Relaxed point defects in Al2Ge2O7 (C2/c)

Each is one defect in a periodic cell, named by the atoms that it adds and removes. Nearby atoms may have rearranged, and its site needn't be the most stable one. Unless it was free, the lattice is the bulk crystal's, which may come from another functional.

One O vacancy (Al16Ge16O55, charge +2), loosely relaxed in r2SCAN+rVV10:
87
Lattice="-3.7121 0 -9.0862 7.1105 -7.7276 0.0064 -7.1105 -7.7276 -0.0064" pbc="T T T"
Al -1.496 -3.443 -9.074
Al -1.478 -11.032 -8.941
Al -5.001 -7.12 -8.916
Al 2.101 -7.135 -8.877
O -2.592 -12.152 -8.232
O -7.008 -10.985 -8.2
O -6.089 -8.28 -8.228
O 0.922 -8.231 -8.233
O -3.343 -7.088 -8.178
O -2.643 -4.313 -8.151
O -3.362 -14.889 -8.104
O 0.17 -10.994 -8.128
O -2.063 -9.491 -7.943
O -5.61 -5.618 -7.927
O 1.482 -5.606 -7.903
O -1.842 -1.623 -7.796
Ge -7.06 -9.395 -7.434
Ge 0.967 -9.656 -7.297
Ge -2.569 -13.547 -7.23
Ge -2.611 -5.778 -7.232
O -8.089 -6.466 -6.811
O -1.035 -6.471 -6.828
O -4.561 -2.508 -6.818
Ge -6.513 -5.776 -6.404
Ge 0.555 -5.822 -6.401
Ge -2.979 -1.929 -6.33
Ge -2.063 -9.396 -6.204
O -0.172 -9.35 -5.833
O -3.496 -13.332 -5.727
O -7.059 -9.492 -5.694
O -3.511 -5.62 -5.709
O 0.633 -12.041 -5.475
O 1.349 -7.161 -5.525
O -5.78 -7.088 -5.459
O -2.182 -3.267 -5.5
O -2.112 -10.984 -5.437
O -3.038 -8.284 -5.411
O 4.176 -8.229 -5.389
O 0.574 -4.426 -5.401
Al -4.123 -7.121 -4.721
Al 2.997 -7.133 -4.746
Al -0.535 -3.305 -4.688
Al -0.517 -11.173 -4.554
Al -3.162 -12.188 -4.36
Al -6.688 -8.324 -4.346
Al 0.417 -8.301 -4.341
Al -3.147 -4.465 -4.348
O -4.287 -11.073 -3.66
O -0.73 -7.186 -3.7
O -4.282 -3.31 -3.724
O -1.516 -12.289 -3.556
O -5.05 -8.318 -3.575
O 2.056 -8.349 -3.608
O -7.868 -7.273 -3.646
O -1.501 -4.464 -3.571
O -0.206 -9.837 -3.407
O -3.742 -5.973 -3.374
O 3.344 -5.991 -3.404
O -0.155 -2.135 -3.357
Ge -4.286 -9.653 -2.695
Ge 2.824 -9.665 -2.674
Ge -0.733 -5.797 -2.677
Ge -0.731 -13.607 -2.644
O 0.853 -12.902 -2.335
O -2.705 -9.014 -2.276
O 4.406 -9.026 -2.268
O 0.848 -5.176 -2.207
Ge -1.125 -9.652 -1.854
Ge 2.432 -5.881 -1.898
Ge -4.676 -5.795 -1.872
Ge -1.123 -1.937 -1.869
O 1.855 -9.863 -1.187
O -1.669 -5.971 -1.177
O -1.644 -13.719 -1.139
O -5.205 -9.836 -1.143
O -0.36 -8.315 -0.977
O 3.215 -4.561 -0.986
O -3.909 -4.461 -0.979
O -1.122 -11.073 -0.89
O 2.461 -7.275 -0.903
O -4.679 -7.186 -0.852
O -0.355 -0.621 -0.935
O -1.124 -3.31 -0.826
Al -2.247 -12.188 -0.189
Al -5.826 -8.299 -0.208
Al 1.277 -8.323 -0.204
Al -2.262 -4.462 -0.201

One O vacancy (Al16Ge16O55, charge +1, atomic moments summing to 0.7 μB), loosely relaxed in r2SCAN+rVV10:
87
Lattice="-3.7121 0 -9.0862 7.1105 -7.7276 0.0064 -7.1105 -7.7276 -0.0064" pbc="T T T"
Al -1.46 -3.407 -9.048
Al -1.497 -11.029 -8.938
Al -4.965 -7.099 -8.92
Al 2.092 -7.15 -8.882
O -2.62 -12.162 -8.256
O 0.926 -8.265 -8.252
O -6.972 -10.987 -8.179
O -5.93 -8.333 -8.204
O -3.309 -7.058 -8.201
O -2.614 -4.307 -8.16
O -3.369 -14.898 -8.108
O 0.146 -11.002 -8.136
O -2.11 -9.501 -7.955
O -5.608 -5.614 -7.925
O 1.482 -5.621 -7.901
O -1.811 -1.629 -7.822
Ge -7.02 -9.366 -7.434
Ge 0.976 -9.678 -7.27
Ge -2.579 -13.55 -7.242
Ge -2.594 -5.761 -7.228
O -8.091 -6.471 -6.849
O -1.034 -6.472 -6.791
O -4.55 -2.597 -6.832
Ge -6.531 -5.76 -6.409
Ge 0.565 -5.825 -6.39
Ge -2.979 -1.95 -6.357
Ge -2.1 -9.359 -6.198
O -0.194 -9.359 -5.806
O -3.495 -13.346 -5.729
O -7.011 -9.502 -5.68
O -3.514 -5.614 -5.711
O 0.603 -12.037 -5.466
O -2.149 -10.986 -5.459
O 1.357 -7.17 -5.522
O -2.154 -3.275 -5.494
O -3.213 -8.343 -5.435
O 4.174 -8.262 -5.373
O -5.817 -7.059 -5.436
O 0.607 -4.437 -5.376
Al -4.161 -7.099 -4.717
Al 3.006 -7.147 -4.742
Al -0.512 -3.304 -4.69
Al -0.552 -11.134 -4.583
Al -3.177 -12.176 -4.374
Al -3.126 -4.458 -4.354
Al -6.707 -8.317 -4.337
Al 0.413 -8.309 -4.343
O -4.3 -11.057 -3.671
O -7.903 -7.268 -3.651
O -0.74 -7.188 -3.713
O -4.271 -3.319 -3.72
O -1.529 -12.269 -3.56
O 2.052 -8.346 -3.598
O -1.486 -4.466 -3.567
O -5.084 -8.278 -3.532
O -0.201 -9.842 -3.392
O -3.731 -5.969 -3.373
O 3.336 -5.98 -3.408
O -0.16 -2.133 -3.351
Ge -0.744 -13.595 -2.657
Ge 2.827 -9.668 -2.68
Ge -4.292 -9.636 -2.704
Ge -0.733 -5.807 -2.675
O 0.853 -12.92 -2.348
O -2.706 -9.009 -2.272
O 4.405 -9.022 -2.266
O 0.846 -5.19 -2.192
Ge 2.443 -5.868 -1.886
Ge -4.676 -5.806 -1.874
Ge -1.127 -1.942 -1.863
Ge -1.119 -9.639 -1.845
O 1.86 -9.861 -1.193
O -5.208 -9.841 -1.155
O -1.682 -5.97 -1.178
O -1.636 -13.71 -1.136
O -0.33 -8.282 -1.013
O -3.925 -4.465 -0.981
O 3.228 -4.543 -0.982
O -1.111 -11.059 -0.878
O 2.491 -7.271 -0.902
O -0.351 -0.62 -0.945
O -4.67 -7.187 -0.839
O -1.136 -3.323 -0.834
Al -2.234 -12.18 -0.176
Al -5.823 -8.306 -0.206
Al 1.296 -8.318 -0.211
Al -2.284 -4.457 -0.196

One Al vacancy (Al15Ge16O56, charge -3), loosely relaxed in r2SCAN+rVV10:
87
Lattice="-3.7121 0 -9.0862 7.1105 -7.7276 0.0064 -7.1105 -7.7276 -0.0064" pbc="T T T"
Al -1.385 -11 -8.874
Al -5.001 -7.154 -8.905
Al 2.105 -7.135 -8.877
Al -1.508 -3.301 -8.918
O -2.482 -12.182 -8.264
O 0.968 -8.32 -8.322
O -2.688 -4.4 -8.259
O -6.172 -8.248 -8.225
O -3.355 -14.837 -8.145
O -6.954 -10.991 -8.143
O 0.267 -10.975 -8.116
O -3.382 -7.15 -8.102
O -2.031 -9.487 -7.889
O -5.638 -5.64 -7.933
O 1.456 -5.635 -7.926
O -2.067 -1.776 -7.944
Ge -6.15 -9.68 -7.265
Ge 1.025 -9.615 -7.183
Ge -2.595 -5.788 -7.243
Ge -2.674 -13.513 -7.146
O -4.541 -10.287 -6.925
O -8.161 -6.422 -6.793
O -1.015 -6.35 -6.809
O -4.501 -2.531 -6.816
Ge -2.977 -9.682 -6.39
Ge -6.573 -5.804 -6.416
Ge 0.651 -5.873 -6.34
Ge -2.93 -1.815 -6.331
O -3.705 -13.083 -5.839
O -7.017 -9.524 -5.722
O 0.075 -9.533 -5.682
O 1.276 -7.319 -5.66
O -3.536 -5.615 -5.72
O -2.184 -10.968 -5.492
O -5.787 -7.136 -5.524
O -2.194 -3.3 -5.548
O 0.608 -12.137 -5.403
O -3.037 -8.256 -5.426
O 0.575 -4.428 -5.39
O 4.323 -8.212 -5.315
Al -0.548 -11.006 -4.735
Al -4.147 -7.116 -4.738
Al -0.574 -3.311 -4.749
Al -3.197 -12.303 -4.354
Al -6.721 -8.343 -4.384
Al 0.487 -8.27 -4.372
Al -3.17 -4.413 -4.389
O -1.472 -12.2 -3.651
O -4.245 -11.033 -3.728
O -0.776 -7.227 -3.708
O -4.223 -3.232 -3.663
O -5.064 -8.346 -3.617
O -7.744 -7.213 -3.605
O -1.52 -4.499 -3.6
O -0.226 -9.857 -3.378
O -3.839 -5.924 -3.396
O -0.233 -2.125 -3.399
O 1.848 -8.205 -3.261
O 3.614 -5.933 -3.229
Ge -0.788 -13.508 -2.682
Ge -4.279 -9.662 -2.703
Ge 2.824 -9.511 -2.699
Ge -0.701 -5.819 -2.72
O -2.715 -8.984 -2.255
O 0.895 -5.209 -2.34
O 0.805 -12.833 -2.246
O 4.411 -8.941 -2.192
Ge -1.132 -9.669 -1.879
Ge 2.492 -5.888 -1.934
Ge -1.132 -1.899 -1.87
Ge -4.727 -5.75 -1.85
O -5.211 -9.84 -1.196
O -1.594 -5.982 -1.171
O -1.634 -13.7 -1.138
O 1.976 -9.844 -1.122
O -3.86 -4.481 -0.957
O -1.218 -11.076 -0.89
O -0.355 -8.384 -0.915
O -4.697 -7.207 -0.928
O 3.136 -4.501 -0.917
O -1.109 -3.35 -0.937
O -0.33 -0.61 -0.95
O 2.41 -7.134 -0.73
Al -2.333 -12.216 -0.185
Al -5.807 -8.315 -0.172
Al 1.318 -8.346 -0.174
Al -2.22 -4.449 -0.187

One Al vacancy (Al15Ge16O56, charge -2, atomic moments summing to 0.8 μB), loosely relaxed in r2SCAN+rVV10:
87
Lattice="-3.7121 0 -9.0862 7.1105 -7.7276 0.0064 -7.1105 -7.7276 -0.0064" pbc="T T T"
Al -1.4 -10.995 -8.884
Al -5.01 -7.149 -8.908
Al 2.113 -7.131 -8.888
Al -1.483 -3.306 -8.918
O -2.503 -12.178 -8.289
O 0.961 -8.31 -8.349
O -6.171 -8.246 -8.213
O -2.671 -4.359 -8.203
O -3.351 -14.864 -8.117
O -6.944 -10.986 -8.137
O 0.249 -10.973 -8.121
O -3.386 -7.132 -8.104
O -2.048 -9.489 -7.892
O -5.655 -5.639 -7.931
O 1.479 -5.633 -7.929
O -2.052 -1.75 -7.928
Ge -6.147 -9.676 -7.252
Ge -2.659 -13.495 -7.172
Ge 0.949 -9.59 -7.203
Ge -2.583 -5.79 -7.24
O -4.553 -10.294 -6.878
O -8.173 -6.448 -6.756
O -0.999 -6.368 -6.837
O -4.563 -2.494 -6.791
Ge -2.978 -9.683 -6.382
Ge 0.656 -5.883 -6.356
Ge -6.574 -5.813 -6.408
Ge -2.968 -1.903 -6.406
O -3.667 -13.154 -5.824
O -7.047 -9.497 -5.715
O 0.03 -9.524 -5.692
O 1.287 -7.339 -5.677
O -3.503 -5.598 -5.707
O -2.199 -10.99 -5.497
O -5.763 -7.129 -5.51
O -2.194 -3.222 -5.487
O 0.601 -12.132 -5.417
O -3.015 -8.256 -5.419
O 0.572 -4.432 -5.413
O 4.171 -8.193 -5.341
Al -0.558 -11.012 -4.735
Al -4.117 -7.111 -4.73
Al -0.538 -3.309 -4.725
Al -3.193 -12.297 -4.356
Al -6.673 -8.342 -4.364
Al 0.479 -8.278 -4.377
Al -3.164 -4.42 -4.353
O -4.247 -11.034 -3.72
O -7.796 -7.238 -3.667
O -0.761 -7.215 -3.71
O -4.235 -3.237 -3.673
O -1.474 -12.208 -3.649
O -5.038 -8.333 -3.591
O -1.505 -4.487 -3.6
O -0.221 -9.856 -3.383
O -3.81 -5.93 -3.382
O -0.199 -2.124 -3.382
O 1.888 -8.229 -3.325
O 3.598 -5.934 -3.241
Ge -0.798 -13.536 -2.707
Ge -4.259 -9.666 -2.69
Ge 2.806 -9.535 -2.68
Ge -0.692 -5.815 -2.712
O 0.806 -12.887 -2.283
O 0.895 -5.189 -2.322
O -2.7 -8.982 -2.249
O 4.421 -8.967 -2.25
Ge -1.119 -9.67 -1.876
Ge 2.494 -5.877 -1.934
Ge -1.125 -1.906 -1.864
Ge -4.718 -5.756 -1.85
O -1.629 -13.707 -1.153
O -5.191 -9.83 -1.173
O -1.601 -5.973 -1.172
O 1.952 -9.839 -1.122
O -3.871 -4.467 -0.966
O -0.322 -0.602 -0.96
O -1.196 -11.076 -0.886
O -0.357 -8.373 -0.917
O -4.676 -7.187 -0.892
O 3.147 -4.505 -0.91
O -1.107 -3.34 -0.908
O 2.403 -7.143 -0.755
Al -2.314 -12.214 -0.188
Al -5.799 -8.304 -0.188
Al 1.306 -8.334 -0.168
Al -2.232 -4.449 -0.19

One Ge vacancy (Al16Ge15O56, charge -4), loosely relaxed in r2SCAN+rVV10:
87
Lattice="-3.7121 0 -9.0862 7.1105 -7.7276 0.0064 -7.1105 -7.7276 -0.0064" pbc="T T T"
Al -1.459 -3.221 -8.999
Al -1.538 -11.053 -8.898
Al -4.96 -7.11 -8.937
Al 2.026 -7.066 -8.919
O -3.412 -14.791 -8.202
O 0.151 -10.967 -8.158
O -3.259 -7.038 -8.244
O -2.593 -12.151 -8.115
O -6.97 -10.962 -8.074
O -6.039 -8.233 -8.131
O 1.029 -8.199 -8.071
O -2.473 -4.34 -8.135
O 1.407 -5.545 -7.969
O -2.096 -1.703 -7.951
O -2.077 -9.502 -7.907
O -5.632 -5.625 -7.903
Ge -2.637 -13.579 -7.165
Ge -6.138 -9.685 -7.191
Ge 0.968 -9.688 -7.226
Ge -2.551 -5.778 -7.188
O -4.557 -10.331 -6.779
O -0.976 -6.478 -6.85
O -4.562 -2.632 -6.835
O -8.134 -6.436 -6.728
Ge -2.969 -9.701 -6.379
Ge -6.512 -5.849 -6.357
Ge 0.578 -5.759 -6.411
Ge -3.013 -1.885 -6.431
O -3.668 -13.233 -5.771
O -7.056 -9.454 -5.679
O 0.104 -9.457 -5.688
O 4.041 -8.078 -5.66
O -3.439 -5.583 -5.644
O -2.108 -10.996 -5.528
O -2.951 -8.203 -5.525
O 0.447 -4.325 -5.486
O 0.609 -12.108 -5.442
O -5.678 -7.133 -5.449
O 1.351 -7.003 -5.426
O -2.285 -3.128 -5.402
Al -0.476 -10.963 -4.691
Al -0.626 -3.251 -4.673
Al -4.038 -7.18 -4.624
Al 3.049 -7.074 -4.617
Al -3.065 -12.222 -4.361
Al -6.537 -8.406 -4.286
Al 0.414 -8.229 -4.334
Al -3.25 -4.339 -4.221
O -4.251 -11.047 -3.928
O 2.085 -8.332 -3.69
O -7.746 -7.315 -3.747
O -0.813 -7.157 -3.706
O -4.898 -8.479 -3.564
O -1.555 -4.44 -3.56
O -1.418 -12.052 -3.55
O 4.07 -6.116 -3.507
O -0.199 -9.758 -3.376
O -4.319 -3.215 -3.436
O -3.896 -5.913 -3.347
O -0.059 -2.192 -3.325
Ge -1.164 -13.682 -2.825
O 4.555 -9.173 -2.65
Ge -0.583 -5.737 -2.678
Ge -4.223 -10.002 -2.546
Ge 2.779 -9.399 -2.403
O 0.573 -13.126 -2.252
O 0.986 -5.259 -2.302
O -2.691 -9.139 -2.238
Ge -4.897 -5.784 -1.862
Ge -1.095 -1.962 -1.888
Ge -1.068 -9.706 -1.822
O -3.78 -11.576 -1.258
O -1.796 -13.671 -1.159
O 1.562 -10.131 -1.194
O -5.418 -9.775 -1.21
O -1.652 -5.955 -1.177
O 2.736 -8.01 -1.136
O -0.357 -8.318 -0.951
O -0.463 -0.577 -0.951
O -4.714 -7.187 -0.85
O -4.004 -4.557 -0.891
O -1.211 -3.289 -0.789
O -1.059 -11.013 -0.699
Al -2.363 -12.095 -0.302
Al 1.318 -8.401 -0.237
Al -5.902 -8.28 -0.234
Al -2.325 -4.504 -0.221

One Ge vacancy (Al16Ge15O56, charge -3, atomic moments summing to 0.8 μB), loosely relaxed in r2SCAN+rVV10:
87
Lattice="-3.7121 0 -9.0862 7.1105 -7.7276 0.0064 -7.1105 -7.7276 -0.0064" pbc="T T T"
Al -1.436 -3.221 -8.977
Al -1.492 -11.021 -8.889
Al -5.019 -7.131 -8.911
Al 2.043 -7.075 -8.923
O -3.403 -14.796 -8.173
O 0.183 -10.963 -8.165
O 0.955 -8.222 -8.185
O -3.323 -7.038 -8.212
O -2.49 -4.337 -8.151
O -2.589 -12.109 -8.144
O -6.104 -8.248 -8.122
O -6.951 -11.004 -8.049
O 1.431 -5.557 -7.975
O -2.063 -9.461 -7.916
O -5.658 -5.631 -7.908
O -2.044 -1.707 -7.93
Ge -2.631 -13.536 -7.191
Ge -6.134 -9.701 -7.186
Ge 0.978 -9.661 -7.242
Ge -2.568 -5.77 -7.195
O -0.983 -6.458 -6.87
O -4.542 -2.576 -6.856
O -4.538 -10.325 -6.807
O -8.146 -6.396 -6.714
Ge -2.963 -9.678 -6.389
Ge 0.582 -5.761 -6.431
Ge -2.972 -1.896 -6.417
Ge -6.518 -5.831 -6.348
O -3.668 -13.227 -5.792
O -7.033 -9.488 -5.66
O 0.09 -9.458 -5.713
O 4.11 -8.111 -5.608
O -3.444 -5.588 -5.644
O -2.126 -10.978 -5.521
O -2.962 -8.195 -5.516
O 1.362 -7.037 -5.483
O 0.625 -12.091 -5.434
O -5.702 -7.126 -5.436
O 0.502 -4.372 -5.431
O -2.249 -3.167 -5.402
Al -0.485 -10.965 -4.698
Al 3.073 -7.059 -4.672
Al -0.59 -3.273 -4.682
Al -4.062 -7.188 -4.619
Al -3.083 -12.211 -4.369
Al 0.424 -8.248 -4.379
Al -6.566 -8.4 -4.282
Al -3.191 -4.389 -4.229
O -4.314 -11.089 -3.903
O 2.108 -8.348 -3.764
O -7.785 -7.337 -3.723
O -0.817 -7.207 -3.736
O -1.434 -12.037 -3.551
O -4.929 -8.489 -3.559
O -1.48 -4.499 -3.551
O 4.053 -6.107 -3.52
O -0.146 -9.775 -3.367
O -4.182 -3.195 -3.45
O -3.877 -5.92 -3.339
O -0.147 -2.182 -3.316
Ge -1.181 -13.675 -2.838
Ge -0.617 -5.842 -2.659
Ge -4.241 -10.003 -2.551
Ge 2.784 -9.396 -2.504
O 0.585 -13.115 -2.295
O -2.7 -9.14 -2.305
O 4.479 -8.967 -2.26
O 1.037 -5.604 -2.188
Ge -1.099 -9.716 -1.854
Ge -4.898 -5.786 -1.861
Ge -1.101 -1.952 -1.832
O 2.449 -7.649 -1.278
O -1.785 -13.68 -1.165
O -3.771 -11.57 -1.249
O 1.736 -9.978 -1.16
O -5.417 -9.786 -1.2
O -1.682 -5.991 -1.18
O -0.418 -8.345 -0.93
O -4.011 -4.537 -0.906
O -0.419 -0.59 -0.915
O -4.701 -7.177 -0.837
O -1.17 -3.367 -0.848
O -1.04 -11.026 -0.735
Al -2.346 -12.106 -0.309
Al -5.868 -8.282 -0.205
Al 1.239 -8.339 -0.215
Al -2.332 -4.512 -0.226

One interstitial O atom (Al16Ge16O57, charge -2), loosely relaxed in r2SCAN+rVV10:
89
Lattice="-3.7121 0 -9.0862 7.1105 -7.7276 0.0064 -7.1105 -7.7276 -0.0064" pbc="T T T"
Al -5.044 -7.114 -8.907
Al 2.225 -7.044 -8.86
Al -1.463 -3.306 -8.897
Al -1.429 -11.138 -8.648
O -2.809 -12.271 -8.528
O 0.381 -10.692 -8.458
O -6.176 -8.287 -8.33
O -6.92 -10.988 -8.153
O -3.389 -7.133 -8.16
O -2.594 -4.424 -8.202
O -3.285 -14.838 -8.06
O 1.016 -8.016 -8.076
O -5.678 -5.581 -7.934
O 1.546 -5.54 -7.901
O -2.018 -1.779 -7.89
O -2.1 -9.526 -7.835
Ge -6.19 -9.633 -7.264
Ge 1.034 -9.548 -7.301
Ge -2.41 -13.397 -7.216
Ge -2.617 -5.834 -7.201
O -4.518 -2.504 -6.858
O -1.007 -12.014 -6.823
O -4.608 -10.23 -6.781
O -8.12 -6.746 -6.821
O -1.01 -6.44 -6.813
Ge 0.599 -5.835 -6.428
Ge -6.719 -5.671 -6.422
Ge -2.938 -1.906 -6.372
Ge -3.049 -9.548 -6.328
O 0.087 -9.527 -5.791
O -3.447 -13.308 -5.702
O -7.108 -9.506 -5.747
O -3.564 -5.538 -5.728
O -5.842 -7.11 -5.577
O -3.034 -8.02 -5.548
O 1.371 -7.131 -5.467
O -2.207 -3.261 -5.484
O 0.578 -4.423 -5.431
O 4.156 -8.288 -5.301
O -2.393 -10.697 -5.177
O 0.785 -12.274 -5.102
Al -0.585 -11.134 -4.975
Al -4.242 -7.043 -4.769
Al 3.028 -7.113 -4.723
Al -0.553 -3.306 -4.735
Al 0.443 -8.414 -4.376
Al -6.742 -8.296 -4.445
Al -3.215 -12.146 -4.32
Al -3.163 -4.448 -4.349
O -1.524 -12.266 -3.703
O -5.078 -8.377 -3.694
O -0.695 -7.294 -3.67
O -1.48 -4.563 -3.66
O 2.066 -8.36 -3.556
O -7.805 -7.25 -3.564
O -4.396 -11.158 -3.497
O -0.199 -9.921 -3.477
O -4.153 -3.294 -3.549
O -3.815 -5.949 -3.38
O -0.239 -2.099 -3.414
O 3.349 -5.993 -3.346
Ge -0.704 -13.478 -2.712
Ge -4.314 -9.633 -2.688
Ge -0.726 -5.862 -2.712
Ge 2.833 -9.63 -2.547
O -2.715 -8.958 -2.413
O 0.848 -12.804 -2.272
O 0.849 -5.232 -2.273
O 4.412 -8.958 -2.129
Ge -1.137 -9.63 -1.996
Ge -1.1 -1.908 -1.862
Ge 2.424 -5.862 -1.831
Ge -4.711 -5.752 -1.835
O -1.601 -13.678 -1.169
O -1.652 -5.994 -1.197
O 1.896 -9.921 -1.065
O -5.178 -9.828 -1.137
O -1.018 -3.435 -1.058
O -1.259 -11.024 -1.001
O -0.37 -8.362 -0.985
O -4.721 -7.254 -0.994
O 2.389 -7.293 -0.871
O 3.178 -4.561 -0.885
O -0.339 -0.652 -0.854
O -3.892 -4.543 -0.843
Al -2.25 -12.175 -0.199
Al 1.254 -8.416 -0.165
Al -2.198 -4.418 -0.231
Al -5.785 -8.297 -0.111

One interstitial O atom (Al16Ge16O57, charge -1, atomic moments summing to 0.9 μB), loosely relaxed in r2SCAN+rVV10:
89
Lattice="-3.7121 0 -9.0862 7.1105 -7.7276 0.0064 -7.1105 -7.7276 -0.0064" pbc="T T T"
Al -5.026 -7.129 -8.926
Al 2.181 -7.061 -8.865
Al -1.479 -3.295 -8.899
Al -1.385 -11.056 -8.748
O -2.706 -12.2 -8.361
O 0.393 -10.714 -8.432
O -6.166 -8.265 -8.295
O -6.931 -10.974 -8.159
O -3.375 -7.121 -8.169
O -2.614 -4.403 -8.198
O -3.301 -14.812 -8.105
O 1.001 -8.038 -8.058
O -2.064 -9.512 -7.855
O -5.671 -5.598 -7.948
O 1.544 -5.542 -7.9
O -2.044 -1.766 -7.898
Ge -6.181 -9.637 -7.263
Ge 1.027 -9.559 -7.265
Ge -2.432 -13.5 -7.165
Ge -2.615 -5.818 -7.209
O -1.014 -12.076 -6.831
O -4.588 -10.245 -6.834
O -8.122 -6.816 -6.82
O -1.009 -6.418 -6.814
O -4.536 -2.519 -6.803
Ge -6.7 -5.773 -6.476
Ge -3.041 -9.559 -6.362
Ge 0.597 -5.818 -6.42
Ge -2.944 -1.909 -6.373
O 0.05 -9.513 -5.771
O -3.456 -13.325 -5.689
O -7.082 -9.492 -5.738
O -3.562 -5.541 -5.729
O -3.019 -8.04 -5.566
O -5.827 -7.082 -5.532
O 1.357 -7.119 -5.458
O -2.195 -3.246 -5.477
O 0.599 -4.4 -5.434
O 0.68 -12.2 -5.279
O 4.147 -8.265 -5.334
O -2.403 -10.718 -5.201
Al -0.628 -11.053 -4.875
Al -4.199 -7.058 -4.764
Al 3.009 -7.128 -4.702
Al -0.536 -3.293 -4.731
Al 0.422 -8.385 -4.372
Al -6.725 -8.302 -4.417
Al -3.143 -4.443 -4.36
Al -3.22 -12.156 -4.312
O -1.518 -12.258 -3.687
O -5.05 -8.379 -3.694
O -0.721 -7.285 -3.66
O -1.473 -4.543 -3.658
O 2.056 -8.368 -3.571
O -7.797 -7.24 -3.567
O -4.208 -3.33 -3.581
O -4.394 -11.167 -3.495
O -0.203 -9.903 -3.444
O -3.791 -5.952 -3.386
O -0.216 -2.095 -3.404
O 3.356 -5.998 -3.342
Ge -0.718 -13.486 -2.69
Ge -4.314 -9.647 -2.685
Ge -0.727 -5.847 -2.711
Ge 2.831 -9.647 -2.593
O -2.715 -8.991 -2.363
O 0.849 -12.806 -2.273
O 0.849 -5.226 -2.273
O 4.411 -8.989 -2.178
Ge -1.135 -9.648 -1.948
Ge -4.696 -5.758 -1.858
Ge -1.101 -1.92 -1.865
Ge 2.424 -5.848 -1.833
O -1.624 -13.681 -1.163
O -1.658 -5.998 -1.201
O 1.9 -9.904 -1.096
O -5.199 -9.824 -1.146
O -1.018 -3.442 -1.058
O -1.204 -11.06 -0.967
O -0.36 -8.369 -0.971
O -4.728 -7.242 -0.989
O 2.415 -7.284 -0.882
O -3.897 -4.532 -0.859
O 3.17 -4.544 -0.887
O -0.366 -0.653 -0.854
Al -2.271 -12.171 -0.188
Al 1.275 -8.386 -0.169
Al -2.194 -4.428 -0.238
Al -5.801 -8.304 -0.14

One interstitial Al atom (Al17Ge16O56, charge +3), loosely relaxed in r2SCAN+rVV10:
89
Lattice="-3.7121 0 -9.0862 7.1105 -7.7276 0.0064 -7.1105 -7.7276 -0.0064" pbc="T T T"
Al -1.361 -10.897 -8.887
Al 2.143 -7.11 -8.943
Al -1.501 -3.229 -8.947
O -3.235 -14.602 -8.364
O -6.922 -10.903 -8.357
O -3.318 -6.962 -8.196
O 0.29 -10.935 -8.117
O 1.111 -8.175 -8.068
O -2.578 -4.258 -8.089
O -5.943 -8.358 -8.047
O 1.539 -5.582 -7.952
O -2.005 -9.356 -7.947
O -2.042 -1.682 -7.931
O -2.434 -11.797 -7.824
O -5.607 -5.658 -7.726
Ge -2.619 -13.415 -7.205
Ge 1.029 -9.625 -7.164
Al -4.783 -7.288 -7.228
Ge -2.432 -5.734 -7.246
Ge -6.175 -9.963 -7.095
O -4.58 -10.652 -7.011
O -8.144 -6.387 -6.872
O -0.923 -6.461 -6.778
O -4.544 -2.619 -6.722
Ge -3.045 -9.912 -6.633
Ge 0.636 -5.72 -6.433
Ge -2.978 -1.884 -6.422
Ge -6.692 -5.638 -6.28
O -3.709 -8.31 -6.023
O 0.475 -4.112 -5.764
O -3.523 -13.245 -5.694
O -7.063 -9.401 -5.681
O 0.045 -9.389 -5.693
O -3.396 -5.683 -5.705
O 4.092 -8.093 -5.609
O -5.73 -7.015 -5.562
O -2.248 -3.139 -5.396
O 0.591 -12.002 -5.282
O -2.28 -10.755 -5.29
O 1.311 -6.907 -5.317
Al -0.583 -10.873 -4.71
Al -4.061 -7.135 -4.689
Al 3.015 -7.084 -4.714
Al -0.59 -3.223 -4.675
Al -3.144 -4.424 -4.37
Al -3.137 -12.153 -4.294
Al -6.681 -8.302 -4.318
Al 0.413 -8.238 -4.337
O -7.755 -7.054 -3.82
O -1.463 -4.524 -3.661
O -4.336 -11.072 -3.642
O 2.108 -8.362 -3.65
O -4.97 -8.316 -3.592
O -0.882 -7.296 -3.61
O -1.47 -12.133 -3.549
O -4.279 -3.455 -3.481
O -0.117 -9.818 -3.361
O -3.72 -5.989 -3.359
O 3.39 -5.955 -3.36
O -0.188 -2.073 -3.329
Ge -0.747 -13.509 -2.656
Ge -4.291 -9.685 -2.658
Ge 2.825 -9.658 -2.657
Ge -0.805 -5.84 -2.658
O 0.803 -5.23 -2.348
O 4.417 -9.065 -2.182
O -2.662 -9.153 -1.983
O 0.837 -13.213 -1.922
Ge 2.394 -5.83 -1.891
Ge -0.928 -9.885 -1.826
Ge -4.573 -5.792 -1.814
Ge -1.108 -1.994 -1.787
O -1.783 -13.79 -1.238
O -5.245 -9.782 -1.189
O 1.807 -9.848 -1.191
O -1.845 -6.108 -1.193
O 3.111 -4.485 -0.976
O -1.003 -11.322 -0.925
O -0.509 -8.437 -0.905
O 2.389 -7.255 -0.939
O -1.094 -3.5 -0.935
O -0.316 -0.639 -0.918
O -4.265 -7.318 -0.844
O -3.917 -4.536 -0.773
Al -2.38 -7.79 -0.72
Al -2.326 -12.249 -0.261
Al 1.184 -8.251 -0.209
Al -5.749 -8.244 -0.194
Al -2.198 -4.546 -0.071
